Relaxed structures from a DFT study of an O vacancy holding one H in amorphous In-Ga-Zn oxide (In:Ga:Zn = 1:3:6)

They can include metastable forms and reference structures, such as a clean host or a free molecule. Learned potentials proposed many of the starting structures, and made any amorphous part.

A periodic cell (Ga21HIn7O83Zn42, charge +1), relaxed in r2SCAN:
154
Lattice="12.3624 0 0 0 12.3624 0 0 0 12.3624" pbc="T T T"
O 4.058 10.575 0.157
Zn 11.305 3.115 0.252
O 1.061 7.347 0.288
In 2.839 8.413 0.43
Ga 6.687 3.913 0.477
O 8.558 8.462 0.702
Zn 10.683 12.234 0.715
Ga 5.536 9.535 0.796
Ga 1.219 0.915 0.935
O 7.41 2.259 0.87
O 7.576 5.481 0.89
Zn 8.385 10.443 1.01
O 6.556 11.095 0.953
Zn 6.12 0.769 1.11
O 0.106 11.789 1.101
O 2.492 3.664 1.164
Zn 3.557 5.316 1.193
Zn 9.738 5.453 1.218
O 9.926 3.541 1.494
O 11.96 5.455 1.451
O 2.883 0.676 1.64
O 0.167 2.215 1.744
O 5.223 4.298 1.666
O 11.438 8.79 1.686
Ga 3.295 11.259 1.732
Ga 0.032 7.194 1.849
O 4.444 8.415 1.809
O 2.011 9.871 1.824
O 9.262 0.345 1.928
Ga 8.863 2.201 2.035
Ga 0.222 10.221 2.019
Zn 3.836 2.48 2.193
Zn 0.872 4.188 2.169
H 2.846 6.246 2.405
Zn 8.456 7.907 2.571
Ga 6.216 5.512 2.699
O 5.483 1.38 2.892
O 9.677 6.39 3.04
O 6.732 7.207 3.126
O 8.651 9.857 3.192
O 4.379 10.992 3.188
O 7.399 4.281 3.433
Ga 0.027 2.038 3.626
O 0.447 7.156 3.657
Zn 4.207 9.087 3.657
O 12.178 10.381 3.828
O 8.481 1.967 3.871
Zn 2.372 6.605 3.947
In 9.008 12.275 3.942
O 0.379 3.8 4.027
Zn 6.622 2.591 4.073
O 3.535 2.946 4.106
O 1.254 0.751 4.158
Ga 8.662 5.332 4.23
Zn 10.325 9.543 4.24
Ga 5.16 12.357 4.155
O 5.109 5.624 4.361
O 10.947 1.294 4.457
Zn 11.184 6.364 4.578
Zn 0.707 8.884 4.617
Zn 7.267 9.902 4.603
O 6.931 11.875 4.641
O 2.683 8.412 4.743
Ga 2.69 1.522 5.037
O 5.631 8.88 4.985
Zn 12.011 12.023 5.041
Ga 3.997 4.376 5.142
Ga 6.169 7.041 5.084
O 10.005 4.579 5.231
Zn 9.743 2.628 5.31
O 10.065 11.183 5.309
O 2.539 5.443 5.426
O 7.871 6.42 5.456
O 10.542 8.072 5.457
O 4.077 0.459 5.566
O 6.534 2.23 5.967
In 0.899 4.322 6.02
O 1.813 2.475 6.358
O 11.999 5.93 6.448
Zn 7.123 0.441 6.464
Zn 8.755 7.769 6.47
O 7.826 9.447 6.488
Ga 2.578 8.602 6.604
O 0.741 9.112 6.625
O 4.421 4.126 6.995
O 5.844 7.123 7.013
O 12.32 12.16 6.98
Zn 10.232 5.128 7.118
Zn 9.33 10.594 7.067
O 9.713 2.566 7.237
In 5.713 9.386 7.17
O 3.621 9.925 7.24
Ga 6.035 3.21 7.417
In 11.484 7.814 7.482
O 5.98 11.534 7.515
Zn 4.271 6.096 7.556
O 8.676 12.358 7.585
Zn 1.11 1.206 7.708
O 2.75 7.21 7.755
Ga 0.19 10.559 7.811
Zn 4.471 0.338 7.949
Zn 10.491 0.862 7.923
O 9.648 6.875 7.939
O 7.368 4.344 8.031
O 10.861 9.811 8.127
O 1.252 4.335 8.23
Zn 2.917 3.218 8.275
O 2.843 1.282 8.529
Zn 1.374 6.183 8.522
Zn 6.843 6.151 8.612
O 5.582 1.996 8.723
Ga 8.827 3.356 8.663
O 12.05 1.891 8.846
Zn 7.352 11.565 8.892
O 10.223 4.545 9.081
O 5.363 9.022 9.249
Zn 12.03 3.752 9.344
O 1.246 10.336 9.255
O 4.977 5.913 9.384
O 0.01 7.155 9.36
In 3.36 10.04 9.352
O 8.439 10.039 9.502
O 10.635 12.122 9.669
Zn 9.672 6.335 9.913
O 4.155 11.831 9.869
O 8.232 2.386 10.088
O 7.783 6.928 10.142
Zn 7.131 8.836 10.126
Ga 10.184 10.34 10.064
O 3.249 3.461 10.297
Zn 0.706 8.72 10.341
Ga 6.316 1.98 10.436
Zn 12.15 0.889 10.487
Zn 3.281 1.159 10.506
Zn 4.6 7.549 10.497
O 7.027 0.126 10.575
Ga 4.519 4.719 10.709
O 2.776 8.526 10.712
In 9.061 0.644 10.895
O 11.32 9.27 10.986
O 6.076 3.797 11.121
O 0.092 4.07 11.285
Zn 5.336 11.721 11.385
O 1.473 1.302 11.488
Zn 1.875 3.36 11.655
O 5.036 1.322 11.796
O 10.784 1.429 11.839
Zn 12.229 5.952 11.751
O 10.309 6.423 11.809
O 6.025 8.397 11.79
O 3.977 6.069 11.872
O 9.495 11.162 11.94
Zn 7.467 7.04 12.121
Zn 10.36 8.381 12.351

A periodic cell (Ga21HIn7O83Zn42, charge +1), relaxed in HSE06:
154
Lattice="12.3624 0 0 0 12.3624 0 0 0 12.3624" pbc="T T T"
O 4.043 10.577 0.152
Zn 11.305 3.096 0.258
O 1.098 7.312 0.329
In 2.813 8.453 0.427
Ga 6.7 3.929 0.483
O 8.569 8.459 0.695
Zn 10.665 12.242 0.718
Ga 5.513 9.531 0.778
Ga 1.211 0.907 0.941
O 7.409 2.276 0.889
O 7.611 5.478 0.869
O 6.538 11.086 0.918
Zn 8.362 10.426 0.972
Zn 6.125 0.784 1.105
O 0.088 11.794 1.11
O 2.495 3.668 1.172
Zn 3.56 5.323 1.181
Zn 9.727 5.446 1.223
O 9.931 3.534 1.495
O 11.962 5.459 1.48
O 2.871 0.67 1.645
O 0.174 2.215 1.749
O 5.236 4.325 1.662
O 11.464 8.785 1.671
Ga 3.298 11.261 1.729
O 4.416 8.431 1.794
O 2.001 9.894 1.818
O 9.258 0.356 1.942
Ga 0.048 7.195 1.866
Ga 8.862 2.208 2.044
Ga 0.215 10.229 2.02
Zn 3.818 2.476 2.207
Zn 0.878 4.187 2.184
H 2.849 6.235 2.425
Zn 8.432 7.901 2.564
Ga 6.194 5.502 2.737
O 5.48 1.381 2.888
O 9.667 6.393 3.043
O 6.708 7.197 3.123
O 8.639 9.833 3.2
O 4.391 10.992 3.17
O 7.396 4.284 3.443
Ga 0.029 2.039 3.628
O 0.447 7.168 3.669
Zn 4.213 9.094 3.656
O 12.17 10.38 3.824
O 8.486 1.972 3.877
In 8.997 12.288 3.938
O 0.385 3.791 4.039
Zn 2.364 6.612 3.97
Zn 6.627 2.583 4.08
O 3.542 2.942 4.119
Ga 5.158 12.357 4.141
O 1.252 0.758 4.161
Ga 8.658 5.341 4.229
Zn 10.316 9.551 4.237
O 5.11 5.615 4.391
O 10.948 1.306 4.454
Zn 11.179 6.371 4.581
Zn 0.72 8.9 4.615
Zn 7.266 9.91 4.615
O 6.93 11.883 4.632
O 2.688 8.421 4.746
Ga 2.688 1.52 5.039
O 5.631 8.877 4.992
Zn 12.003 12.032 5.035
Ga 6.166 7.045 5.092
Ga 3.99 4.37 5.159
O 9.995 4.592 5.233
Zn 9.753 2.64 5.315
O 10.05 11.198 5.288
O 2.533 5.427 5.427
O 7.868 6.435 5.442
O 4.067 0.446 5.538
O 10.541 8.08 5.46
O 6.521 2.224 5.973
In 0.901 4.317 6.021
O 1.812 2.475 6.355
O 12.006 5.925 6.444
Zn 7.106 0.432 6.464
Zn 8.751 7.77 6.469
O 7.82 9.447 6.497
Ga 2.58 8.605 6.604
O 0.748 9.118 6.619
O 4.424 4.124 7.003
O 5.856 7.129 7.016
O 12.325 12.157 6.973
Zn 10.24 5.142 7.12
Zn 9.33 10.601 7.051
O 9.714 2.563 7.243
In 5.713 9.382 7.176
O 3.629 9.91 7.253
Ga 6.034 3.205 7.42
In 11.474 7.827 7.459
O 5.976 11.524 7.52
Zn 4.289 6.103 7.564
O 8.672 12.358 7.576
Zn 1.108 1.21 7.705
O 2.755 7.199 7.726
Ga 0.193 10.558 7.798
Zn 10.492 0.862 7.923
O 9.656 6.883 7.933
Zn 4.479 0.334 7.982
O 7.37 4.329 8.032
O 10.864 9.82 8.111
O 1.244 4.333 8.225
Zn 2.911 3.217 8.286
O 2.842 1.28 8.532
Zn 1.363 6.186 8.48
Zn 6.847 6.131 8.626
O 5.59 1.998 8.73
Ga 8.833 3.352 8.664
O 12.055 1.885 8.855
Zn 7.364 11.563 8.885
O 10.224 4.543 9.074
O 5.36 9.017 9.247
O 1.26 10.348 9.232
Zn 12.032 3.747 9.35
O 0.019 7.196 9.295
O 4.986 5.904 9.388
In 3.364 10.032 9.354
O 8.436 10.037 9.511
O 10.622 12.122 9.667
Zn 9.686 6.334 9.911
O 4.149 11.816 9.875
O 8.243 2.383 10.088
O 7.796 6.924 10.139
Zn 7.13 8.819 10.113
Ga 10.178 10.342 10.055
O 3.252 3.458 10.303
Zn 0.692 8.741 10.294
Ga 6.327 1.979 10.439
Zn 12.147 0.887 10.492
Zn 3.277 1.149 10.507
Zn 4.594 7.539 10.51
O 7.042 0.134 10.564
Ga 4.527 4.707 10.707
O 2.77 8.541 10.718
In 9.065 0.642 10.885
O 11.315 9.28 10.974
O 6.077 3.786 11.135
O 0.099 4.058 11.296
Zn 5.347 11.721 11.376
O 1.474 1.293 11.5
Zn 1.883 3.348 11.664
O 5.05 1.311 11.79
O 10.777 1.422 11.834
Zn 12.238 5.922 11.81
O 10.336 6.423 11.806
O 6.026 8.393 11.789
O 3.977 6.051 11.855
O 9.488 11.174 11.937
Zn 7.477 7.041 12.116
Zn 10.379 8.373 12.349

A periodic cell (Ga21HIn7O83Zn42, net moment 1 μB), relaxed in r2SCAN:
154
Lattice="12.3624 0 0 0 12.3624 0 0 0 12.3624" pbc="T T T"
Zn 10.437 8.361 0.028
O 4.289 10.809 0.145
Zn 11.264 3.119 0.209
Ga 6.549 3.8 0.421
In 2.885 8.163 0.401
Ga 5.606 9.605 0.737
Zn 10.654 12.255 0.73
O 7.384 2.19 0.828
O 8.659 8.386 0.794
Ga 1.192 0.991 0.944
O 7.279 5.436 0.898
O 2.415 3.571 1.112
Zn 8.538 10.341 1.121
O 0.069 11.879 1.202
O 6.731 10.974 1.292
Zn 6.535 0.499 1.429
O 9.885 3.633 1.417
Zn 10.003 5.549 1.353
O 12.106 5.569 1.43
Zn 3.44 5.199 1.47
O 2.879 0.74 1.574
O 2.075 9.947 1.6
Ga 3.333 11.329 1.646
O 0.09 2.261 1.74
O 5.139 4.073 1.65
O 4.491 8.522 1.733
O 11.579 8.826 1.651
Ga 0.299 7.3 1.778
O 9.228 0.435 1.949
Ga 8.858 2.299 2.015
H 2.131 7.168 2.025
Ga 0.325 10.27 2.023
Zn 3.899 2.43 2.143
Zn 0.915 4.234 2.223
Ga 6.179 5.491 2.543
Zn 8.485 7.913 2.666
O 5.54 1.328 2.91
O 6.739 7.187 3.058
O 9.591 6.336 3.153
O 8.822 9.847 3.186
O 4.245 11.108 3.221
O 7.28 4.325 3.482
Ga 12.35 2.057 3.615
Zn 4.153 9.19 3.553
Zn 2.334 6.538 3.723
O 0.353 7.183 3.69
O 8.501 2.065 3.844
O 12.306 10.364 3.855
In 9.107 0.026 3.985
Zn 6.594 2.604 4.043
O 0.246 3.826 4.026
O 1.258 0.803 4.124
O 3.571 2.958 4.081
O 4.919 5.713 4.077
Ga 5.169 12.352 4.208
Zn 10.46 9.555 4.269
Ga 8.432 5.426 4.37
O 10.945 1.313 4.518
Zn 7.4 9.982 4.516
Zn 11.11 6.421 4.551
O 2.75 8.319 4.629
O 6.991 11.941 4.629
Zn 0.826 8.843 4.675
O 5.712 9.115 4.743
Ga 5.921 7.193 4.842
Ga 2.695 1.572 5.015
Zn 12.104 12.017 5.047
Ga 3.943 4.478 5.053
Zn 9.706 2.698 5.32
O 2.454 5.495 5.34
O 10.129 11.208 5.307
O 9.743 4.629 5.362
O 10.387 8.075 5.489
O 4.081 0.52 5.608
O 7.511 6.494 5.564
O 6.616 2.268 5.933
In 0.846 4.366 5.985
O 1.791 2.515 6.321
O 11.88 5.915 6.396
O 4.896 7.436 6.443
O 7.793 9.465 6.449
Zn 7.158 0.48 6.47
Zn 8.626 7.732 6.523
Ga 2.95 8.23 6.501
O 0.818 8.924 6.639
O 4.446 4.22 6.914
In 5.661 9.517 6.978
Zn 9.338 10.558 7.02
O 0.144 12.044 6.958
O 3.539 9.856 7.148
O 9.68 2.462 7.233
Zn 10.148 5.194 7.168
Ga 6.016 3.249 7.323
In 11.472 7.803 7.427
O 5.944 11.604 7.45
O 8.655 12.297 7.594
Zn 1.095 1.221 7.662
Zn 4.397 6.09 7.712
Ga 0.341 10.411 7.742
Zn 4.406 0.395 7.873
Zn 10.453 0.792 7.941
O 2.741 7.1 7.932
O 9.62 6.941 7.989
O 7.35 4.284 8.114
O 10.91 9.833 8.068
Zn 2.852 3.323 8.249
O 1.13 4.334 8.165
O 2.804 1.407 8.525
O 5.543 2.02 8.59
Ga 8.837 3.262 8.641
Zn 1.293 6.166 8.595
O 12.012 1.837 8.809
Zn 7.273 11.481 8.868
O 10.175 4.512 9.066
O 5.545 9.036 9.053
In 3.33 9.969 9.238
Zn 11.978 3.706 9.296
O 1.22 10.163 9.307
O 12.215 7.066 9.396
O 8.453 10.027 9.443
O 5.038 6.012 9.543
Zn 6.914 5.389 9.616
O 4.048 11.803 9.721
O 10.56 12.128 9.693
Zn 9.827 6.375 9.933
Ga 10.209 10.312 9.913
Zn 7.263 8.675 9.97
O 8.159 2.374 10.098
O 3.071 3.802 10.218
Ga 6.229 2.015 10.299
O 7.903 6.825 10.334
Zn 3.166 1.131 10.435
Zn 4.793 7.755 10.427
O 6.931 0.121 10.528
Zn 12.069 0.888 10.489
Zn 0.632 8.619 10.456
O 3.047 8.549 10.735
In 8.959 0.594 10.937
Ga 4.332 4.903 10.877
O 11.215 9.257 10.94
O 6.032 3.968 11.004
O 0.018 4.044 11.236
Zn 5.204 11.937 11.283
O 1.398 1.306 11.462
O 4.844 1.53 11.485
Zn 1.818 3.359 11.615
Zn 12.236 5.935 11.664
O 6.158 8.476 11.741
O 10.699 1.438 11.828
O 10.326 6.395 11.879
O 9.442 11.186 12.012
O 3.873 6.118 12.184
O 0.908 7.517 12.223
Zn 7.516 7.065 12.266

A periodic cell (Ga21HIn7O83Zn42, net moment 1 μB), relaxed in HSE06:
154
Lattice="12.3624 0 0 0 12.3624 0 0 0 12.3624" pbc="T T T"
Zn 10.443 8.366 0.024
O 4.306 10.831 0.142
Zn 11.252 3.101 0.212
Ga 6.533 3.802 0.43
In 2.878 8.168 0.38
Ga 5.6 9.613 0.725
O 8.67 8.369 0.801
Zn 10.633 12.286 0.769
O 7.374 2.208 0.862
O 7.253 5.437 0.896
Ga 1.188 0.986 0.951
O 2.407 3.573 1.122
Zn 8.521 10.316 1.144
O 0.055 11.889 1.213
O 6.723 10.966 1.311
O 9.885 3.64 1.422
Zn 10.025 5.553 1.357
O 12.123 5.586 1.43
Zn 6.573 0.492 1.476
Zn 3.439 5.199 1.466
O 2.873 0.738 1.574
O 11.608 8.828 1.629
O 2.075 9.968 1.565
Ga 3.341 11.333 1.635
O 0.086 2.258 1.745
O 5.132 4.077 1.663
O 4.475 8.538 1.71
Ga 0.325 7.312 1.769
O 9.212 0.475 1.989
Ga 8.842 2.336 2.047
H 2.107 7.23 1.998
Ga 0.335 10.276 2.01
Zn 3.888 2.431 2.159
Zn 0.905 4.233 2.227
Ga 6.181 5.481 2.553
Zn 8.47 7.894 2.669
O 5.54 1.329 2.924
O 6.72 7.178 3.058
O 9.593 6.33 3.156
O 8.812 9.812 3.195
O 4.242 11.111 3.215
O 7.298 4.32 3.47
Zn 4.168 9.191 3.542
Ga 12.352 2.062 3.619
O 0.362 7.186 3.684
Zn 2.324 6.538 3.751
O 12.318 10.354 3.84
O 8.508 2.087 3.878
In 9.112 0.067 4.009
O 0.251 3.824 4.033
O 1.262 0.815 4.109
Zn 6.593 2.609 4.059
O 3.571 2.956 4.101
O 4.945 5.685 4.109
Zn 10.465 9.563 4.248
Ga 5.159 12.351 4.205
Ga 8.44 5.419 4.366
O 10.955 1.329 4.535
Zn 11.119 6.428 4.548
Zn 7.392 9.995 4.518
O 2.768 8.315 4.632
O 6.991 11.953 4.618
Zn 0.847 8.845 4.668
O 5.713 9.104 4.749
Ga 5.926 7.183 4.848
Ga 2.688 1.573 5.02
Zn 12.13 12.015 5.034
Ga 3.943 4.472 5.071
Zn 9.725 2.713 5.347
O 10.138 11.222 5.274
O 9.745 4.639 5.369
O 2.457 5.48 5.358
O 7.522 6.494 5.549
O 10.399 8.084 5.479
O 4.068 0.512 5.598
O 6.59 2.274 5.943
In 0.85 4.361 5.984
O 1.771 2.51 6.313
O 11.888 5.905 6.393
O 4.911 7.432 6.448
O 7.793 9.465 6.444
Zn 7.126 0.481 6.467
Zn 8.634 7.736 6.503
Ga 2.97 8.213 6.498
O 0.827 8.895 6.63
O 4.444 4.217 6.93
O 0.255 11.999 6.913
In 5.664 9.508 6.978
Zn 9.342 10.567 6.977
Zn 10.153 5.204 7.175
O 3.547 9.83 7.162
O 9.648 2.481 7.259
Ga 6.008 3.248 7.338
In 11.47 7.804 7.4
O 5.935 11.59 7.44
O 8.649 12.294 7.564
Zn 1.088 1.214 7.657
Zn 4.406 6.09 7.719
Ga 0.379 10.387 7.717
Zn 4.398 0.388 7.878
O 2.744 7.083 7.918
Zn 10.394 0.825 7.986
O 9.627 6.954 7.974
O 10.926 9.847 8.029
O 7.333 4.279 8.14
O 1.112 4.327 8.161
Zn 2.836 3.327 8.269
O 2.797 1.416 8.527
O 5.555 2.006 8.589
Zn 1.281 6.165 8.566
Ga 8.819 3.276 8.673
O 11.998 1.816 8.807
Zn 7.279 11.474 8.847
O 5.576 9.036 9.04
O 10.167 4.514 9.071
In 3.321 9.956 9.235
Zn 11.969 3.693 9.299
O 12.202 7.078 9.343
O 1.22 10.131 9.297
O 8.461 10.031 9.432
Zn 6.903 5.386 9.644
O 5.039 6.014 9.555
O 4.022 11.788 9.703
O 10.531 12.124 9.701
Ga 10.224 10.299 9.834
Zn 9.841 6.384 9.926
Zn 7.287 8.671 9.963
O 8.159 2.355 10.115
O 3.06 3.819 10.23
Ga 6.232 2.004 10.296
O 7.914 6.819 10.334
Zn 3.157 1.12 10.43
Zn 4.828 7.77 10.422
Zn 0.587 8.61 10.441
O 6.937 0.109 10.512
Zn 12.055 0.886 10.497
O 3.102 8.567 10.742
Ga 4.325 4.911 10.882
O 11.177 9.262 10.912
In 8.947 0.562 10.959
O 6.018 3.965 11.017
O 0.011 4.033 11.241
Zn 5.199 11.934 11.246
O 1.392 1.302 11.472
O 4.842 1.52 11.459
Zn 1.813 3.352 11.625
Zn 12.24 5.921 11.688
O 6.18 8.49 11.741
O 10.684 1.431 11.824
O 10.339 6.399 11.879
O 9.421 11.211 12.077
O 3.861 6.117 12.186
O 0.913 7.521 12.18
Zn 7.522 7.066 12.266

A periodic cell (Ga21HIn7O83Zn42, charge -1), relaxed in r2SCAN:
154
Lattice="12.3624 0 0 0 12.3624 0 0 0 12.3624" pbc="T T T"
Zn 10.553 8.223 0.122
Zn 11.248 3.06 0.217
O 4.348 10.908 0.269
Ga 6.579 3.806 0.441
In 2.68 8.246 0.646
Zn 10.64 12.226 0.73
Ga 5.594 9.602 0.791
Ga 1.224 0.987 0.937
O 7.384 2.188 0.866
O 7.301 5.432 0.933
O 8.747 8.342 0.875
O 2.429 3.621 1.05
Zn 8.545 10.27 1.055
O 0.067 11.898 1.177
Zn 3.514 5.24 1.262
O 6.786 10.955 1.326
Zn 10.023 5.517 1.427
Zn 6.564 0.473 1.476
O 9.937 3.589 1.486
O 12.15 5.627 1.486
O 2.9 0.843 1.632
O 11.652 8.861 1.637
O 0.125 2.26 1.725
O 5.158 4.087 1.67
Ga 0.502 7.353 1.718
O 4.5 8.543 1.811
O 2.111 10.142 1.755
Ga 3.401 11.452 1.752
O 9.211 0.404 1.921
Ga 8.86 2.277 2.037
Ga 0.335 10.324 2.068
Zn 3.915 2.504 2.172
Zn 0.927 4.234 2.17
Ga 6.21 5.482 2.583
H 2.771 5.577 2.707
Zn 8.491 7.913 2.731
O 5.559 1.343 2.945
O 6.751 7.178 3.11
O 9.596 6.31 3.212
O 8.812 9.88 3.231
O 4.296 11.152 3.315
O 7.327 4.302 3.483
Ga 0.017 2.051 3.595
Zn 4.17 9.224 3.598
O 0.431 7.238 3.69
O 8.502 2.006 3.854
Zn 2.296 6.583 3.926
O 12.273 10.414 3.889
O 0.322 3.813 4
In 9.089 12.326 3.955
O 1.27 0.792 4.145
Zn 6.622 2.609 4.07
O 3.554 2.988 4.113
O 4.985 5.664 4.158
Ga 5.204 0.04 4.284
Zn 10.454 9.601 4.294
Ga 8.441 5.395 4.432
O 10.963 1.296 4.466
Zn 11.158 6.468 4.468
Zn 7.369 9.978 4.549
O 2.768 8.363 4.701
Zn 0.86 8.92 4.66
O 7.008 11.946 4.68
O 5.705 9.101 4.803
Ga 5.912 7.181 4.887
Ga 2.694 1.583 5.029
Ga 3.954 4.482 5.119
Zn 12.083 12.048 5.093
Zn 9.712 2.627 5.332
O 9.688 4.537 5.428
O 10.361 8.081 5.436
O 10.108 11.243 5.363
O 2.48 5.494 5.51
O 7.495 6.464 5.607
O 4.081 0.558 5.657
O 6.613 2.251 5.952
In 0.821 4.345 5.987
O 1.768 2.499 6.338
O 11.854 5.904 6.285
Zn 7.187 0.481 6.517
O 4.862 7.437 6.473
Zn 8.594 7.746 6.513
O 7.763 9.466 6.476
Ga 2.901 8.282 6.588
O 0.831 8.943 6.634
O 4.453 4.195 6.974
O 0.119 12.026 7.013
In 5.63 9.484 7.057
Zn 9.29 10.556 7.056
O 9.727 2.348 7.227
Zn 10.144 5.204 7.177
In 11.44 7.8 7.312
O 3.509 9.883 7.258
Ga 6.025 3.217 7.363
O 5.924 11.585 7.449
Zn 1.093 1.204 7.69
O 8.636 12.284 7.682
Zn 4.392 6.123 7.765
Ga 0.311 10.382 7.796
Zn 4.372 0.324 7.888
Zn 10.501 0.703 7.95
O 9.586 6.947 7.937
O 10.876 9.809 8.041
O 7.402 4.228 8.101
O 2.749 7.169 8.058
Zn 2.857 3.299 8.201
O 1.117 4.312 8.165
O 2.813 1.376 8.514
O 5.58 1.96 8.609
Ga 8.905 3.212 8.618
Zn 1.301 6.142 8.572
O 12.021 1.8 8.851
Zn 7.194 11.508 8.9
O 10.195 4.493 9.021
O 5.447 8.943 9.118
O 12.117 7.002 9.178
Zn 11.953 3.69 9.288
In 3.338 9.832 9.384
O 1.165 10.029 9.369
O 8.338 10.039 9.415
Zn 7.078 5.489 9.482
O 5.162 5.958 9.509
O 10.63 12.014 9.703
O 4.016 11.737 9.752
Zn 9.964 6.738 9.937
Ga 10.083 10.24 9.93
Zn 7.159 8.698 10.026
O 8.226 2.29 10.052
O 3.111 3.74 10.164
Ga 6.283 1.991 10.317
O 7.963 6.898 10.321
Zn 0.392 8.519 10.346
Zn 3.191 1.118 10.418
Zn 12.1 0.845 10.512
O 6.942 0.104 10.599
Zn 4.785 7.574 10.737
O 10.754 8.751 10.659
Ga 4.48 4.747 10.755
In 9 0.527 10.883
O 6.16 3.88 10.996
O 3.196 8.611 11.039
O 0.012 3.951 11.246
Zn 5.182 11.946 11.303
O 1.431 1.274 11.461
O 4.84 1.538 11.465
Zn 1.849 3.345 11.571
Zn 12.139 5.798 11.726
O 10.697 1.387 11.818
O 6.243 8.475 11.84
O 0.623 7.479 11.937
O 4.125 6.015 12.025
O 10.225 6.266 11.957
O 9.519 11.088 11.953
Zn 7.66 7.032 12.267

A periodic cell (Ga21HIn7O83Zn42, charge -1), relaxed in HSE06:
154
Lattice="12.3624 0 0 0 12.3624 0 0 0 12.3624" pbc="T T T"
Zn 10.575 8.23 0.108
Zn 11.244 3.042 0.219
O 4.364 10.916 0.273
Ga 6.572 3.809 0.445
In 2.705 8.286 0.687
Ga 5.606 9.613 0.792
Zn 10.635 12.247 0.755
Ga 1.228 0.99 0.942
O 7.384 2.203 0.89
O 7.285 5.433 0.931
O 8.764 8.338 0.875
O 2.424 3.623 1.048
Zn 8.547 10.259 1.078
Zn 3.512 5.237 1.249
O 0.067 11.912 1.193
O 6.79 10.956 1.333
Zn 10.036 5.514 1.44
Zn 6.594 0.474 1.509
O 9.941 3.589 1.49
O 12.155 5.633 1.486
O 2.904 0.847 1.627
O 11.668 8.883 1.635
O 0.13 2.262 1.728
O 5.157 4.094 1.676
Ga 0.51 7.366 1.667
O 4.512 8.573 1.821
O 2.119 10.175 1.756
Ga 3.42 11.466 1.75
O 9.209 0.429 1.955
Ga 8.854 2.299 2.056
Ga 0.345 10.337 2.068
Zn 3.912 2.512 2.182
Zn 0.929 4.245 2.178
Ga 6.216 5.481 2.586
H 2.752 5.567 2.704
Zn 8.485 7.9 2.724
O 5.568 1.347 2.957
O 6.744 7.173 3.112
O 9.6 6.308 3.222
O 8.802 9.852 3.24
O 4.307 11.168 3.314
O 7.333 4.309 3.487
Ga 0.024 2.056 3.594
Zn 4.183 9.246 3.614
O 0.442 7.256 3.658
O 8.513 2.029 3.874
Zn 2.292 6.594 3.924
O 12.287 10.415 3.887
In 9.093 0.002 3.974
O 0.326 3.811 4.005
O 1.279 0.807 4.139
Zn 6.629 2.618 4.083
O 3.561 2.988 4.125
O 4.99 5.662 4.166
Ga 5.207 0.051 4.287
Zn 10.46 9.612 4.269
Ga 8.45 5.395 4.435
O 10.976 1.309 4.473
Zn 11.177 6.491 4.457
Zn 7.368 9.991 4.56
O 2.781 8.365 4.707
Zn 0.875 8.92 4.654
O 7.015 11.958 4.676
O 5.711 9.097 4.816
Ga 5.92 7.179 4.889
Ga 2.696 1.589 5.033
Ga 3.955 4.487 5.12
Zn 12.102 12.053 5.084
Zn 9.736 2.642 5.348
O 10.111 11.255 5.332
O 9.687 4.546 5.441
O 10.38 8.098 5.431
O 2.478 5.488 5.497
O 4.075 0.554 5.65
O 7.505 6.47 5.598
O 6.592 2.249 5.958
In 0.829 4.347 5.977
O 1.759 2.5 6.331
O 11.866 5.903 6.275
Zn 7.165 0.48 6.523
O 4.877 7.436 6.478
Zn 8.608 7.748 6.497
O 7.76 9.46 6.482
Ga 2.914 8.271 6.587
O 0.835 8.927 6.628
O 4.453 4.194 6.972
Zn 9.295 10.559 7.011
O 0.174 11.997 6.989
In 5.628 9.473 7.067
O 9.697 2.339 7.237
Zn 10.154 5.214 7.184
In 11.449 7.8 7.295
O 3.511 9.86 7.275
Ga 6.016 3.212 7.369
O 5.917 11.567 7.446
Zn 1.087 1.198 7.679
O 8.632 12.268 7.662
Zn 4.401 6.123 7.767
Ga 0.339 10.367 7.781
Zn 4.364 0.308 7.892
O 9.604 6.963 7.927
Zn 10.467 0.714 7.98
O 2.746 7.143 8.034
O 10.886 9.818 8.014
O 7.389 4.213 8.116
Zn 2.844 3.294 8.203
O 1.1 4.301 8.152
O 2.807 1.374 8.508
Zn 1.29 6.131 8.548
O 5.589 1.946 8.605
Ga 8.892 3.206 8.629
O 12.014 1.775 8.849
Zn 7.203 11.504 8.887
O 10.188 4.473 9.007
O 5.435 8.94 9.123
O 12.126 7.017 9.151
Zn 11.943 3.67 9.283
In 3.337 9.811 9.396
O 1.169 10.013 9.361
O 8.327 10.035 9.425
Zn 7.067 5.483 9.49
O 5.159 5.949 9.513
O 3.988 11.718 9.745
O 10.605 12.002 9.712
Ga 10.088 10.221 9.847
Zn 9.949 6.798 9.933
Zn 7.141 8.701 10.038
O 8.231 2.257 10.054
O 3.104 3.742 10.163
Ga 6.288 1.973 10.311
O 7.953 6.902 10.309
Zn 0.379 8.513 10.342
Zn 3.181 1.11 10.409
Zn 12.088 0.839 10.519
O 6.944 0.089 10.591
O 10.724 8.752 10.63
Ga 4.484 4.729 10.746
Zn 4.772 7.559 10.776
In 8.991 0.493 10.906
O 6.157 3.861 11.002
O 3.181 8.606 11.059
O 0.003 3.945 11.241
Zn 5.17 11.939 11.275
O 4.838 1.525 11.438
O 1.426 1.272 11.467
Zn 1.84 3.345 11.572
Zn 12.089 5.782 11.732
O 10.686 1.38 11.813
O 0.518 7.486 11.947
O 6.241 8.473 11.851
O 4.137 5.99 12.014
O 10.186 6.265 11.962
O 9.513 11.109 12.004
Zn 7.694 7.025 12.26
